Relaxed structures from a DFT study of the aqueous cleavage of the Si-O bond of Si(OH)F2-OH by HF with H3O⁺; 3 further explicit waters, its parts already together

They can include metastable forms and fragments. Learned potentials proposed many of the starting structures.

The reactants' complex (3 F, 12 H, 6 O and 1 Si atoms, charge +1, singlet), relaxed in B3LYP-D4 in a continuum of water:
22
pbc="F F F"
O -1.082 -2.036 0.463
Si -2.041 -0.772 0.679
F -2.193 -0.385 2.224
F -3.506 -1.228 0.236
O -1.604 0.597 -0.056
F 1.437 -1.464 0.478
O 1.545 0.269 2.236
O -0.454 0.485 -2.472
O 1.826 -0.46 -1.68
O 0.162 2.168 1.397
H -0.093 -1.897 0.473
H -0.509 1.741 0.814
H 1.665 -0.924 -0.734
H 1.126 -0.073 3.047
H -1.231 0.572 -0.98
H 1.513 -0.477 1.521
H -0.381 1.35 -2.911
H -0.918 -0.091 -3.105
H 0.94 -0.104 -2.037
H 2.157 -1.128 -2.308
H 0.97 1.093 1.889
H 0.672 2.764 0.826

The products' complex (3 F, 12 H, 6 O and 1 Si atoms, charge +1, singlet), relaxed in B3LYP-D4 in a continuum of water:
22
pbc="F F F"
O 0.031 0.488 2.047
Si 1.128 1.496 1.26
F -0.159 2.134 0.354
F 1.428 2.989 1.848
O 0.467 -0.303 -1.917
F 2.418 0.882 2.171
O 1.846 0.994 -0.18
O -0.041 -2.538 -0.609
O -1.817 0.817 -1.296
O -1.651 -0.89 0.678
H -1.44 1.583 -0.815
H 0.35 -1.216 -1.503
H 0.424 -0.073 2.735
H -2.563 1.135 -1.829
H 2.71 0.565 -0.07
H -1.014 -0.339 1.272
H -1.902 -0.277 -0.085
H 0.694 -2.912 -0.093
H 1.054 0.234 -1.262
H -0.43 -3.283 -1.096
H -0.446 0.127 -1.87
H -1.087 -1.615 0.26

An intermediate (3 F, 12 H, 6 O and 1 Si atoms, charge +1, singlet), relaxed in B3LYP-D4 in a continuum of water:
22
pbc="F F F"
O 1.169 -1.237 0.981
Si 0.965 -2.12 -0.412
F -0.294 -3.134 -0.53
F 1.988 -3.344 0.063
O -0.181 -0.818 -1.045
F 1.875 -1.784 -1.712
O 0.823 1.528 -1.663
O -2.391 -0.321 0.378
O -0.44 0.596 1.907
O 0.346 2.706 0.783
H 0.235 -0.098 1.608
H -1.051 -0.668 -0.576
H 1.766 -1.624 1.642
H 1.772 1.477 -1.87
H 0.411 1.917 -2.452
H 0.204 0.08 -1.295
H -2.904 -1.083 0.696
H -3.039 0.293 -0.006
H -0.142 1.504 1.472
H -1.291 0.322 1.449
H 0.512 2.411 -0.145
H -0.333 3.397 0.725

An intermediate (3 F, 12 H, 6 O and 1 Si atoms, charge +1, singlet), relaxed in B3LYP-D4 in a continuum of water:
22
pbc="F F F"
O -0.171 0.296 -2.047
Si -1.187 -0.958 -1.578
F -0.573 -1.976 -2.783
F -1.813 0.036 -0.353
O -0.722 -2.049 -0.377
F -2.678 -1.071 -2.235
O 0.09 -1.308 1.873
O 0.925 1.861 -0.313
O -1.213 2.363 0.96
O 2.135 0.204 1.377
H -0.265 -2.844 -0.692
H -1.679 1.594 0.571
H 0.404 0.095 -2.801
H 0.343 -2.08 2.411
H 0.925 -0.741 1.716
H 2.888 -0.283 0.999
H 1.45 1.266 0.303
H -0.266 -1.645 0.943
H 2.484 0.656 2.165
H 0.101 2.181 0.229
H -1.711 3.145 0.673
H 0.534 1.258 -1.041

An intermediate (3 F, 12 H, 6 O and 1 Si atoms, charge +1, singlet), relaxed in B3LYP-D4 in a continuum of water:
22
pbc="F F F"
O 0.18 -0.03 1.506
Si -1.289 1.013 1.853
F -0.251 2.08 2.497
F -2.6 1.959 2.257
O -1.615 1.061 0.221
F -1.839 -0.226 2.746
O 2.049 1.057 0.153
O -0.219 -2.392 0.26
O -0.784 -0.608 -1.569
O 1.465 0.312 -2.466
H 0.032 -0.948 1.152
H -2.399 1.571 -0.04
H -0.947 -2.965 0.552
H -0.558 -1.402 -0.987
H 0.952 0.39 0.968
H 1.953 0.806 -0.794
H 0.555 -2.972 0.164
H 2.938 0.769 0.414
H 0.087 -0.262 -1.969
H -1.122 0.097 -0.915
H 2.033 -0.349 -2.895
H 1.38 1.038 -3.107
